Relaxed crystal structures

CaBi2 (Cmcm), relaxed in r2SCAN:
{"group": "Cmcm", "cell": {"a": 4.76, "b": 17.326, "c": 4.538}, "sites": [["Ca", "4c", 0, 0.1013, 0.25], ["Bi", "4c", 0, 0.4366, 0.25], ["Bi", "4c", 0, 0.7419, 0.25]]}

CaSn2 (Cmcm), relaxed in r2SCAN:
{"group": "Cmcm", "cell": {"a": 4.687, "b": 16.158, "c": 4.385}, "sites": [["Ca", "4c", 0, 0.0942, 0.25], ["Sn", "4c", 0, 0.4354, 0.25], ["Sn", "4c", 0, 0.7403, 0.25]]}

CaSb2 (P21/m), relaxed in r2SCAN:
{"group": "P2_1/m", "cell": {"a": 4.73, "b": 4.206, "c": 9.414, "beta": 109.66}, "sites": [["Ca", "2e", 0.0929, 0.25, 0.2161], ["Sb", "2e", 0.4683, 0.25, 0.8872], ["Sb", "2e", 0.7787, 0.25, 0.4813]]}

CaBi2 (Cmmm), relaxed in r2SCAN:
{"group": "Cmmm", "cell": {"a": 17.373, "b": 4.479, "c": 4.832}, "sites": [["Ca", "4g", 0.3536, 0, 0], ["Bi", "4h", 0.1868, 0, 0.5], ["Bi", "2a", 0, 0, 0], ["Bi", "2c", 0.5, 0, 0.5]]}

CaBi2 (I41/amd), relaxed in r2SCAN:
{"group": "I4_1/amd", "origin": 1, "cell": {"a": 4.649, "c": 34.619}, "sites": [["Ca", "8e", 0, 0, 0.1755], ["Bi", "8e", 0, 0, 0.3441], ["Bi", "4a", 0, 0, 0], ["Bi", "4b", 0, 0, 0.5]]}
